Relaxed structures: amorphous SiO2/HfO2 with an oxide layer of 75% Ti and 25% B

Each slab has the added oxide between SiO2 below and HfO2 above. Learned potentials melted, quenched and relaxed it. DFT then relaxed only its middle, for up to 12 steps.

A slab (B2Hf24O111Si24Ti6), relaxed in r2SCAN:
167
Lattice="10.5 0 0 0 10.5 0 0 0 29" pbc="T T F"
O 3.967 4.629 5.195
O 3.258 1.998 5.43
O 1.226 3.705 5.486
O 4.621 7.228 5.528
Si 2.859 3.557 5.79
O 6.643 5.344 5.858
Si 5.016 5.669 5.942
O 9.304 4.615 6.238
O 6.356 9.007 6.192
O 3.869 9.921 6.247
O 9.648 1.973 6.259
O 8.404 7.239 6.296
O 8.76 9.915 6.42
Si 10.417 3.417 6.469
Si 4.815 8.59 6.462
Si 8.084 5.656 6.623
Si 3.644 0.997 6.677
Si 7.81 8.662 6.824
Si 8.967 0.831 7.207
O 5.014 1.647 7.266
O 2.965 3.715 7.402
O 4.716 5.544 7.52
O 2.458 1.23 7.819
O 7.546 1.38 7.766
O 0.539 3.223 7.988
O 4.599 8.04 7.991
O 2.336 6.853 8.175
O 8.011 5.58 8.251
Si 6.07 1.26 8.413
Si 2.073 2.758 8.354
Si 3.93 6.607 8.418
O 9.85 0.458 8.502
O 7.625 8.585 8.458
O 5.637 10.237 8.781
O 10.43 6.488 8.975
O 0.984 8.976 9.067
Si 1.244 7.382 9.258
Si 9.136 5.612 9.404
Si 6.678 9.264 9.572
O 5.94 2.286 9.688
Si 10.341 9.912 9.672
O 9.657 4.146 9.805
O 1.804 2.971 9.961
O 4.169 6.454 10.012
O 6.158 8.01 10.377
O 9.437 8.782 10.458
O 7.397 10.264 10.628
Si 0.402 3.584 10.682
O 8.502 6.318 10.697
O 1.742 7.146 10.794
O 0.444 0.276 10.868
Si 4.913 7.364 11.14
Si 5.624 2.455 11.294
O 4.169 1.714 11.502
Si 9.064 7.611 11.49
O 0.971 4.784 11.575
O 10.169 2.549 11.664
O 5.66 3.953 11.919
O 4.2 8.632 11.899
Si 1.24 6.277 12.079
Si 7.387 0.245 12.188
Si 10.37 1.04 12.181
O 6.789 1.736 12.156
O 5.397 6.442 12.324
O 10.341 7.071 12.435
O 8.957 0.371 12.678
O 8.088 7.884 12.703
Ti 2.98 1.502 12.879
O 6.32 9.862 13.049
Si 5.854 5.107 13.077
O 1.139 1.063 13.178
O 2.23 6.119 13.347
Si 4.805 9.302 13.272
O 3.097 3.119 13.524
O 3.787 0.052 13.712
O 7.298 5.378 13.743
Ti 8.707 6.6 13.998
O 4.807 4.944 14.331
Ti 2.819 4.705 14.413
O 9.961 5.356 14.364
O 4.532 8.401 14.588
O 1.199 3.794 15.08
O 9.046 7.891 15.245
B 10.384 4.489 15.387
O 4.893 2.728 15.576
O 9.491 3.332 15.713
Hf 3.342 9.546 15.756
O 10.164 0.415 15.863
O 2.504 0.936 15.905
O 1.397 8.769 16.13
Ti 10.113 9.129 16.086
Hf 0.752 2.063 16.243
O 3.244 5.059 16.211
Ti 5.092 4.311 16.308
O 4.891 0.1 16.513
O 0.038 5.154 16.693
Ti 4.01 1.761 16.878
O 6.796 5.056 16.92
O 2.309 2.829 17.555
Hf 8.856 3.926 17.588
O 3.4 8.97 17.739
O 4.696 3.41 17.824
Hf 1.773 4.914 17.831
O 6.875 8.777 17.823
O 9.919 8.841 17.911
O 10.317 2.538 18.02
O 7.537 2.557 17.962
O 2.306 6.775 18.128
B 6.608 5.608 18.216
Hf 1.512 8.724 18.47
Hf 5.206 9.677 18.512
O 4.157 1.073 18.694
O 5.437 6.063 18.663
O 7.841 5.444 18.925
O 1.265 0.126 18.97
Hf 8.245 9.236 19.114
O 0.087 5.178 19.16
O 3.094 4.815 19.482
O 6.608 0.062 19.616
Hf 3.701 2.834 19.6
O 9.008 0.526 19.729
Hf 3.725 6.768 19.699
Hf 0.243 1.567 19.768
Hf 7.295 1.919 19.794
O 4.999 8.325 20.074
O 5.569 2.91 20.341
O 8.94 3.2 20.317
O 8.92 7.738 20.262
O 2.076 8.058 20.261
O 1.83 2.687 20.355
Hf 9.277 5.696 20.371
O 0.168 1.54 21.941
O 3.673 1.54 21.946
O 7.169 1.542 21.944
O 0.171 6.79 21.942
O 3.672 6.791 21.944
O 7.166 6.791 21.946
O 0.172 4.066 22.137
O 3.674 4.067 22.137
O 7.167 4.068 22.138
O 0.17 9.317 22.136
O 3.673 9.317 22.137
O 7.168 9.319 22.136
Hf 1.923 2.952 22.424
Hf 5.42 2.95 22.428
Hf 8.919 2.952 22.426
Hf 1.921 8.203 22.423
Hf 5.421 8.2 22.427
Hf 8.92 8.203 22.425
Hf 0.171 0.29 23.526
Hf 3.673 0.286 23.528
Hf 7.171 0.288 23.528
Hf 0.172 5.537 23.525
Hf 3.672 5.537 23.528
Hf 7.169 5.536 23.53
O 1.917 1.583 23.898
O 5.424 1.581 23.904
O 8.923 1.582 23.901
O 1.918 6.831 23.895
O 5.42 6.83 23.902
O 8.922 6.829 23.896
O 1.923 9.642 23.95
O 1.924 4.389 23.951
O 5.419 4.387 23.959
O 8.92 4.388 23.952
O 5.421 9.638 23.955
O 8.92 9.639 23.952

A slab (B2Hf24O111Si24Ti6), relaxed in r2SCAN:
167
Lattice="10.5 0 0 0 10.5 0 0 0 29" pbc="T T F"
O 2.502 4.258 5.159
O 5.231 5.897 5.381
O 10.445 3.09 5.577
Si 3.899 4.96 5.808
O 7.493 2.953 6.003
O 7.966 6.501 6.038
O 4.702 3.563 6.136
Si 1.437 3.488 6.172
Si 9.06 3.06 6.518
Si 6.396 6.218 6.525
O 0.376 6.528 6.551
O 2.119 2.193 6.836
O 3.147 6.063 6.781
Si 6.14 3.351 6.885
Si 9.309 6.097 6.921
O 9.16 4.525 7.162
O 5.918 7.503 7.381
O 1.319 4.409 7.532
O 6.425 4.864 7.462
Si 1.668 5.991 7.471
O 9.197 1.808 7.551
O 5.834 2.175 7.955
O 5.696 10.062 8.119
O 3.481 0.656 8.201
Si 2.323 1.757 8.389
O 9.209 6.753 8.369
Si 6.169 8.598 8.54
Si 5.029 0.92 8.619
O 7.749 8.847 8.732
O 0.892 1.212 8.91
Si 9.854 1.72 9.034
O 1.892 6.64 8.951
O 2.922 2.755 9.543
Si 8.72 7.79 9.497
O 10.006 3.11 9.792
O 8.963 0.688 9.901
O 5.47 8.293 9.976
O 4.983 1.229 10.195
O 9.772 8.723 10.319
Si 1.771 6.165 10.526
O 8.001 6.881 10.587
Si 3.822 2.181 10.793
O 0.453 5.26 10.795
O 3.167 5.429 10.884
Si 9.638 10.199 10.984
Si 9.884 4.066 11.066
O 8.321 4.432 11.051
O 5.843 5.519 11.152
O 0.567 0.336 11.309
Si 7.418 5.691 11.507
O 4.543 3.345 11.593
O 1.613 7.4 11.575
Si 5.435 8.566 11.569
Si 4.457 4.943 11.727
O 2.884 1.417 11.848
O 4.05 7.955 12.118
O 5.546 10.113 12.089
Si 1.649 0.599 12.447
O 6.629 7.879 12.378
O 8.828 10.26 12.394
O 10.202 3.36 12.5
Si 2.558 8.118 12.671
O 2.127 9.642 12.875
O 7.658 5.74 13.118
O 4.268 5.196 13.322
O 1.006 1.436 13.688
Si 0.441 2.964 13.883
Ti 5.814 10.36 13.854
Ti 7.247 7.271 14.02
Si 8.835 10.051 13.993
O 1.694 3.97 14.092
O 2.441 7.482 14.175
O 6.071 1.543 14.257
O 7.396 9.353 14.319
O 10.033 9.056 14.428
O 4.159 10.018 14.533
Ti 3.378 4.297 14.625
O 8.854 0.86 14.928
O 5.68 7.297 14.872
O 4.128 2.833 15.227
O 10.039 3.091 15.25
O 8.779 7.187 15.161
B 9.917 7.889 15.183
B 3.314 10.372 15.52
Si 2.032 8.154 15.601
O 2.049 9.806 15.634
O 0.542 7.568 15.932
Ti 5.555 1.889 16.044
Ti 8.841 2.108 16.243
O 3.466 5.21 16.255
O 6.35 0.287 16.507
O 7.168 2.851 16.467
Hf 4.912 6.731 16.537
O 3.754 0.605 16.585
O 3.228 7.957 16.706
O 6.263 5.334 16.805
O 8.89 0.776 17.746
O 5.786 8.08 17.816
O 4.863 2.79 17.943
O 9.104 3.301 18.023
O 1.407 0.662 18.071
O 1.485 3.362 18.101
Hf 3.325 4.288 18.136
O 9.019 5.751 18.107
Hf 6.916 9.855 18.139
Hf 7.346 4.55 18.15
O 8.689 8.677 18.159
Hf 3.089 9.969 18.186
O 1.401 8.693 18.256
O 1.718 5.717 18.511
Hf 10.317 9.947 18.544
Ti 0.055 4.74 18.725
O 4.338 5.913 18.725
O 5.025 10.33 18.792
O 7.037 0.847 19.589
Hf 5.078 1.715 19.646
Hf 1.555 2.012 19.62
Hf 8.658 2.03 19.606
O 6.948 6.059 19.577
Hf 8.646 7.221 19.604
Hf 1.551 7.33 19.671
Hf 5.326 7.357 19.662
O 3.184 0.822 19.817
O 6.993 3.359 19.914
O 10.295 0.842 20.009
O 3.403 8.346 19.965
O 3.362 3.378 20.054
O 10.415 3.446 20.14
O 10.38 6.084 20.069
O 6.963 8.599 20.126
O 10.349 8.605 20.151
O 1.649 2.203 21.756
O 5.146 2.203 21.756
O 8.648 2.205 21.755
O 1.65 7.453 21.758
O 5.147 7.453 21.759
O 8.651 7.454 21.758
O 8.654 4.731 21.95
O 8.653 9.98 21.949
O 1.654 4.73 21.953
O 5.153 4.729 21.952
O 1.653 9.979 21.952
O 5.152 9.979 21.952
Hf 3.403 3.614 22.242
Hf 6.903 3.616 22.24
Hf 10.403 3.616 22.24
Hf 3.402 8.865 22.244
Hf 6.902 8.867 22.241
Hf 10.402 8.866 22.242
Hf 1.653 0.951 23.34
Hf 5.153 0.952 23.34
Hf 8.654 0.952 23.338
Hf 1.655 6.201 23.342
Hf 5.155 6.199 23.342
Hf 8.655 6.201 23.341
O 3.399 2.244 23.715
O 6.9 2.246 23.711
O 10.4 2.246 23.711
O 3.4 7.494 23.717
O 6.901 7.495 23.714
O 10.403 7.495 23.715
O 3.406 5.053 23.767
O 6.905 5.054 23.766
O 10.404 5.054 23.766
O 3.403 10.303 23.766
O 6.904 10.304 23.765
O 10.403 10.304 23.766

A slab (B2Hf24O111Si24Ti6), relaxed in r2SCAN:
167
Lattice="10.5 0 0 0 10.5 0 0 0 29" pbc="T T F"
O 4.016 4.548 5.358
O 9.2 5.596 5.43
O 5.059 8.904 5.439
O 1.372 5.433 5.477
O 3.246 7.139 5.537
O 6.581 5.103 5.564
O 7.426 7.683 5.603
O 5.934 2.507 5.722
O 7.062 10.428 5.676
O 8.515 2.015 5.825
O 2.529 9.743 5.816
Si 2.9 5.617 5.945
O 0.161 3.307 5.998
Si 5.436 4.038 6.029
Si 7.759 6.128 6.012
O 0.315 0.647 6.128
Si 3.629 8.592 6.109
Si 6.535 8.962 6.105
Si 0.003 4.905 6.151
Si 7.073 1.446 6.255
Si 9.963 1.967 6.528
Si 1.467 10.311 6.901
O 5.168 4.098 7.645
O 2.956 5.472 7.571
O 7.894 6.068 7.623
O 0.84 8.974 7.619
O 10.377 5.223 7.75
O 3.792 8.636 7.745
O 6.391 8.9 7.744
O 7.075 1.338 7.874
O 2.117 0.875 7.974
O 9.82 1.981 8.148
O 5.305 6.587 8.104
Si 4.356 5.309 8.369
O 4.625 1.343 8.453
Si 5.158 8.145 8.486
Si 9.157 5.873 8.603
Si 3.309 0.65 9.011
O 9.719 7.358 9.074
Si 0.158 8.684 9.105
Si 6.164 1.615 9.164
O 9.907 10.1 9.39
Si 9.946 1.223 9.56
O 6.484 3.112 9.626
O 8.627 4.891 9.774
O 3.921 5.257 9.902
O 5.251 8.473 10.021
O 0.779 1.8 10.306
O 1.307 8.507 10.253
O 3.108 10.358 10.345
O 6.131 0.623 10.408
O 8.667 1.619 10.445
Si 7.332 4.199 10.48
O 6.257 5.309 10.847
Si 4.712 5.497 11.319
Si 2.045 9.439 11.367
Si 5.734 8.163 11.563
O 7.293 7.756 11.687
O 7.809 3.506 11.866
O 1.074 0.003 12.044
Si 0.956 1.623 11.96
Si 8.515 2.022 12.038
O 4.706 6.976 11.96
Si 5.962 0.569 12.061
O 4.024 4.48 12.312
O 5.559 9.539 12.374
O 4.766 1.537 12.465
O 2.178 2.446 12.521
O 10.007 1.923 12.61
O 2.729 8.672 12.587
O 7.415 1.019 12.67
B 7.902 7.033 12.713
O 9.178 7.318 13.069
Ti 3.865 2.952 13.266
O 7.206 6.047 13.336
O 5.685 3.436 14.073
O 8.831 3.507 14.115
Ti 7.289 4.375 14.082
Si 2.517 8.892 14.248
O 1.061 8.266 14.627
O 2.673 10.458 14.627
Ti 9.752 7.925 14.713
O 3.319 3.285 14.987
O 8.765 9.359 15.024
O 3.692 8.261 15.193
O 5.845 10.23 15.315
O 0.587 2.644 15.759
O 7.235 4.267 15.914
Hf 9.125 2.93 16.015
O 6.627 7.257 16.074
Ti 7.441 10.149 16.064
Ti 1.927 3.71 16.224
Hf 5.249 3.71 16.159
O 9.479 6.866 16.173
Hf 3.987 10.456 16.163
O 8.097 1.318 16.349
O 4.339 5.415 16.345
O 1.387 5.399 16.357
O 4.812 1.76 16.627
Hf 4.796 7.288 16.697
O 9.502 3.926 17.613
Hf 0.694 6.877 17.564
O 4.665 9.199 17.642
Hf 7.807 7.229 17.731
O 7.303 9.269 17.688
O 2.838 0.485 17.834
O 2.738 3.313 17.851
O 2.224 8.024 17.852
O 5.657 3.712 18.181
O 9.63 8.073 18.315
O 5.884 6.986 18.509
Hf 4.387 1.856 18.651
O 6.479 1.033 19.063
O 0.666 5.66 19.142
O 7.896 5.635 19.165
O 8.833 0.627 19.275
Hf 2.69 9.455 19.291
B 7.742 1.49 19.37
Hf 5.838 9.421 19.41
Hf 9.477 4.297 19.49
Hf 5.739 5.148 19.535
O 3.86 5.679 19.459
Hf 2.36 4.406 19.566
Ti 9.394 9.423 19.665
O 4.275 0.276 19.839
O 7.942 2.784 19.883
O 0.665 3.227 20.046
O 7.712 8.538 20.047
O 0.716 9.091 19.975
O 4.01 3.145 20.101
O 4.19 8.337 20.07
O 2.431 4.369 21.655
O 5.933 4.37 21.654
O 9.431 4.369 21.654
O 2.429 9.621 21.667
O 5.932 9.62 21.664
O 9.429 9.62 21.669
O 2.431 1.84 21.854
O 5.928 1.841 21.855
O 9.429 1.842 21.855
O 2.431 7.095 21.859
O 5.929 7.094 21.858
O 9.431 7.094 21.859
Hf 0.68 2.955 22.136
Hf 4.18 2.954 22.138
Hf 7.679 2.956 22.137
Hf 4.181 8.207 22.149
Hf 7.68 8.208 22.15
Hf 0.68 8.208 22.151
Hf 2.43 0.371 23.249
Hf 5.929 0.369 23.248
Hf 9.428 0.373 23.25
Hf 2.43 5.616 23.241
Hf 5.929 5.617 23.241
Hf 9.429 5.615 23.241
O 0.68 4.321 23.611
O 4.181 4.32 23.611
O 7.683 4.322 23.611
O 0.681 9.575 23.626
O 4.184 9.573 23.623
O 7.678 9.574 23.625
O 0.68 1.517 23.666
O 4.178 1.515 23.669
O 7.678 1.517 23.667
O 0.68 6.761 23.67
O 4.178 6.761 23.671
O 7.678 6.761 23.669

A slab (B2Hf24O111Si24Ti6), relaxed in r2SCAN:
167
Lattice="10.5 0 0 0 10.5 0 0 0 29" pbc="T T F"
O 6.726 3.791 5.231
O 4.233 2.712 5.301
O 1.91 1.123 5.69
O 9.252 4.657 5.727
Si 5.255 3.833 5.916
O 4.84 5.424 5.894
O 0.233 6.815 6.044
O 0.331 9.541 6.066
Si 3.357 1.663 6.217
Si 7.985 3.82 6.258
O 4.16 0.255 6.444
O 8.543 8.26 6.519
O 8.288 2.269 6.577
Si 10.364 5.351 6.682
Si 10.164 8.204 6.679
Si 1.011 0.326 6.792
O 1.026 4.237 6.825
O 6.202 9.382 6.918
O 4.175 7.852 7.051
Si 4.406 6.244 7.26
Si 4.647 9.438 7.298
O 10.489 1.35 7.497
O 2.946 2.609 7.498
O 5.408 3.419 7.512
O 7.623 4.59 7.649
Si 7.622 9.087 7.572
O 3.037 5.492 7.651
Si 8.918 1.454 7.815
Si 2.288 4.052 7.826
O 8.337 10.475 7.909
O 1.908 10.267 8.016
O 9.9 5.67 8.214
O 10.433 8.205 8.293
Si 6.268 4.406 8.502
O 5.475 5.844 8.469
O 4.267 9.809 8.839
O 7.386 8.302 8.957
O 8.599 2.178 9.213
Si 10.288 6.881 9.22
O 1.789 3.93 9.337
Si 2.871 10.472 9.304
O 3.124 1.491 9.931
O 6.436 3.567 9.856
O 1.172 6.452 9.967
O 9.233 7.133 10.391
Si 7.748 2.82 10.51
Si 1.592 4.984 10.51
Si 7.831 7.98 10.466
O 2.375 9.954 10.806
O 8.083 9.443 11.111
O 6.904 6.849 11.187
Si 2.758 0.956 11.434
O 7.409 1.511 11.445
O 0.394 4.386 11.425
O 2.949 5.038 11.385
O 8.236 4.057 11.481
Si 7.431 0.02 12.113
O 1.535 1.714 12.171
Ti 7.883 5.769 12.335
O 5.948 9.933 12.418
O 3.961 1.045 12.497
O 8.633 7.53 12.926
Si 0.206 4.307 13.013
Si 3.104 5.127 12.985
O 3.489 6.622 13.384
Si 4.746 10.426 13.375
O 8.223 0.055 13.533
O 4.291 4.198 13.532
O 9.597 5.341 13.524
Si 0.87 1.643 13.634
O 10.201 2.836 13.608
O 1.673 4.636 13.648
O 6.904 5.588 13.818
O 3.651 9.364 13.847
O 0.26 0.179 13.852
O 0.977 7.622 14.131
Ti 9.702 7.198 14.235
Ti 2.753 7.882 14.408
Si 9.371 10.361 14.637
O 5.458 0.551 14.699
O 6.92 2.446 14.807
B 4.703 3.954 14.799
B 5.698 1.876 14.91
O 1.777 2.04 14.903
O 4.595 2.635 15.209
O 9.463 8.915 15.344
Ti 6.857 5.98 15.635
O 5.18 4.826 15.735
Hf 8.54 2.935 15.806
O 8.765 6.662 15.782
O 9.244 0.941 15.858
O 3.223 7.498 16.079
Ti 1.491 3.133 16.331
O 6.093 7.412 16.296
O 10.247 3.99 16.37
O 2.614 4.501 16.435
O 7.703 4.594 16.716
Hf 9.539 7.909 17.286
Hf 4.438 7.955 17.536
O 2.981 2.341 17.589
Hf 4.235 4.124 17.641
O 0.571 2.067 17.71
O 8.385 2.369 17.695
O 0.244 6.219 17.723
O 0.365 9.489 17.692
O 3.117 9.663 17.714
O 5.59 9.745 17.729
O 5.537 2.478 17.798
Hf 9.554 0.649 18.119
Ti 9.343 4.883 18.051
O 4.968 5.969 18.103
O 8.359 9.328 18.05
Hf 4.225 0.781 18.159
O 8.348 6.568 18.398
O 2.873 7.561 19.027
O 2.751 4.346 19.166
Hf 1.709 9.403 19.203
Hf 1.699 2.472 19.307
Hf 6.962 2.571 19.254
Hf 6.616 5.904 19.306
Hf 1.546 6.061 19.289
Hf 6.825 9.672 19.291
O 8.043 4.329 19.365
O 2.832 0.785 19.631
O 8.065 0.82 19.554
O 0.173 4.317 19.55
O 5.884 7.833 19.669
O 0.285 0.707 19.762
O 5.536 0.793 19.77
O 5.55 4.164 19.757
O 0.383 7.796 19.794
O 1.462 2.524 21.396
O 6.712 2.526 21.395
O 1.46 6.014 21.397
O 6.711 6.017 21.397
O 1.458 9.515 21.393
O 6.708 9.52 21.392
O 4.184 2.517 21.596
O 9.433 2.518 21.59
O 4.182 6.014 21.596
O 9.432 6.017 21.593
O 4.18 9.513 21.59
O 9.431 9.518 21.584
Hf 0.046 0.768 21.875
Hf 5.293 0.764 21.877
Hf 0.049 4.267 21.88
Hf 5.299 4.266 21.883
Hf 0.045 7.767 21.876
Hf 5.294 7.764 21.879
Hf 2.71 2.514 22.983
Hf 7.96 2.516 22.979
Hf 2.708 6.012 22.985
Hf 7.96 6.017 22.982
Hf 2.707 9.511 22.98
Hf 7.959 9.517 22.975
O 1.412 0.768 23.349
O 6.663 0.77 23.349
O 3.852 0.759 23.402
O 9.104 0.764 23.4
O 1.415 4.267 23.358
O 3.858 4.262 23.409
O 6.666 4.27 23.359
O 9.107 4.265 23.403
O 1.411 7.764 23.352
O 3.853 7.764 23.407
O 6.664 7.771 23.35
O 9.104 7.77 23.401

A slab (B2Hf24O111Si24Ti6), relaxed in r2SCAN:
167
Lattice="10.5 0 0 0 10.5 0 0 0 29" pbc="T T F"
O 2.177 1.953 5.048
O 4.917 3.121 5.311
O 10.025 1.533 5.466
O 7.594 2.522 5.563
O 1.139 9.95 5.568
O 7.888 10.375 5.696
Si 1.027 1.058 5.827
Si 3.613 2.255 5.821
O 4.228 0.771 5.995
Si 8.544 1.323 6.111
Si 6.32 3.353 6.147
O 7.317 7.693 6.093
O 6.665 4.953 6.155
O 0.892 7.412 6.307
O 9.104 5.886 6.428
O 3.289 8.769 6.446
O 0.946 4.78 6.649
Si 1.653 8.799 6.616
Si 7.544 6.204 6.735
Si 7.343 9.203 6.696
Si 0.102 6.146 6.957
Si 4.272 9.977 6.965
O 3.107 3.1 7.122
O 5.803 9.532 7.087
O 1.308 1.248 7.432
O 6.145 2.661 7.626
Si 2.081 4.221 7.657
O 8.712 1.345 7.756
O 3.034 5.487 8.012
O 8.376 9.32 7.976
O 1.35 9.315 8.157
O 3.615 0.023 8.35
O 7.179 6.339 8.314
Si 2.012 0.276 8.544
O 10.498 6.438 8.537
Si 8.544 0.18 8.88
O 1.463 3.739 9.098
Si 5.861 2.733 9.217
Si 3.99 5.337 9.306
O 4.767 6.724 9.292
O 4.891 4.011 9.363
Si 6.282 7.253 9.458
O 6.011 8.884 9.574
O 9.909 0.095 9.746
O 5.267 1.286 9.651
O 7.507 0.36 10.049
Si 9.925 6.089 10.015
O 1.833 0.651 10.091
O 7.148 3.042 10.137
O 8.721 5.026 10.062
Si 5.978 10.412 10.234
Si 1.686 4.358 10.603
O 3.075 5.175 10.626
O 9.493 7.407 10.825
Si 0.527 0.124 10.902
O 0.601 5.493 10.925
O 6.707 6.759 10.931
Si 8.117 3.914 11.073
O 0.782 9.143 11.526
O 9.359 3.089 11.667
O 1.539 3.24 11.739
O 5.579 10.372 11.775
Si 10.124 8.177 12.087
O 0.252 1.031 12.195
O 7.254 4.445 12.363
Ti 5.589 6.619 12.389
Si 0.2 2.628 12.457
O 8.833 9.032 12.583
O 4.968 8.162 12.814
O 4.429 5.246 12.881
O 0.214 7.294 13.356
Ti 5.512 9.94 13.539
B 1.558 7.073 13.823
B 8.263 9.328 13.758
O 6.637 6.355 13.929
O 7.375 10.379 13.923
O 0.181 3 14.001
Si 7.253 4.788 13.968
O 1.93 5.768 13.963
O 4.599 0.843 14.177
Ti 3.495 4.899 14.328
O 2.311 8.1 14.257
O 8.752 4.893 14.548
O 3.243 3.105 14.717
O 6.234 3.844 14.816
O 8.541 8.702 14.936
Si 3.507 1.554 15.182
O 5.592 8.861 15.165
O 2.302 0.499 15.292
O 4.315 6.02 15.648
O 9.482 1.268 15.671
Hf 9.767 3.348 15.717
Ti 5.856 7.21 15.709
Hf 9.486 6.955 15.753
Ti 8.268 0.062 15.933
Hf 2.082 9.088 15.985
O 0.312 8.426 16.115
O 7.509 6.477 16.243
O 0.066 5.28 16.296
O 7.026 1.196 16.633
O 4.264 1.748 16.649
Hf 6.044 3.03 16.7
O 7.973 3.654 16.877
O 0.476 2.929 17.34
O 2.763 7.708 17.392
O 5.513 7.513 17.507
O 8.651 9.867 17.599
O 5.659 4.814 17.712
Ti 4.043 6.016 17.703
O 2.707 4.894 17.815
O 9.262 7.024 17.757
O 2.212 10.296 17.869
Hf 7.706 5.42 18.037
Hf 0.694 4.896 18.177
O 5.66 10.194 18.284
Hf 3.994 0.822 18.619
Hf 0.685 1.195 18.553
Hf 7.392 0.739 18.735
O 5.814 2.258 18.736
O 9.22 1.765 18.925
O 2.39 2.17 18.944
O 9.322 4.63 18.918
Hf 2.149 8.373 19.235
Hf 9.141 8.383 19.231
Hf 5.642 8.426 19.322
O 0.355 9.422 19.337
O 0.843 6.615 19.414
O 4.069 6.745 19.461
O 7.38 6.809 19.498
O 3.833 9.405 19.681
O 7.498 9.417 19.785
O 0.681 4.06 20.254
O 7.415 4.156 20.251
O 4.044 4.106 20.398
O 4.137 1.532 20.594
O 0.594 1.559 20.585
O 7.437 1.637 20.637
Hf 9.223 3.133 20.555
Hf 2.362 3.081 20.848
Hf 5.759 3.104 20.812
O 9.284 7.548 21.216
O 2.27 7.553 21.217
O 5.772 7.552 21.211
Hf 0.542 6.015 21.415
Hf 4.042 6.018 21.414
Hf 7.547 6.016 21.413
O 2.291 5.029 21.912
O 5.792 5.032 21.911
O 9.291 5.026 21.921
O 2.275 10.123 21.893
O 5.781 10.124 21.882
O 9.275 10.119 21.896
Hf 0.521 0.722 22.441
Hf 4.022 0.724 22.431
Hf 7.523 0.723 22.442
O 2.281 2.059 22.596
O 5.779 2.059 22.598
O 9.282 2.055 22.614
Hf 2.278 8.455 23.022
Hf 5.779 8.46 23.017
Hf 9.281 8.452 23.024
O 0.532 7.201 23.161
O 4.031 7.205 23.154
O 7.532 7.207 23.152
O 0.527 9.642 23.742
O 4.034 9.646 23.734
O 7.521 9.645 23.742
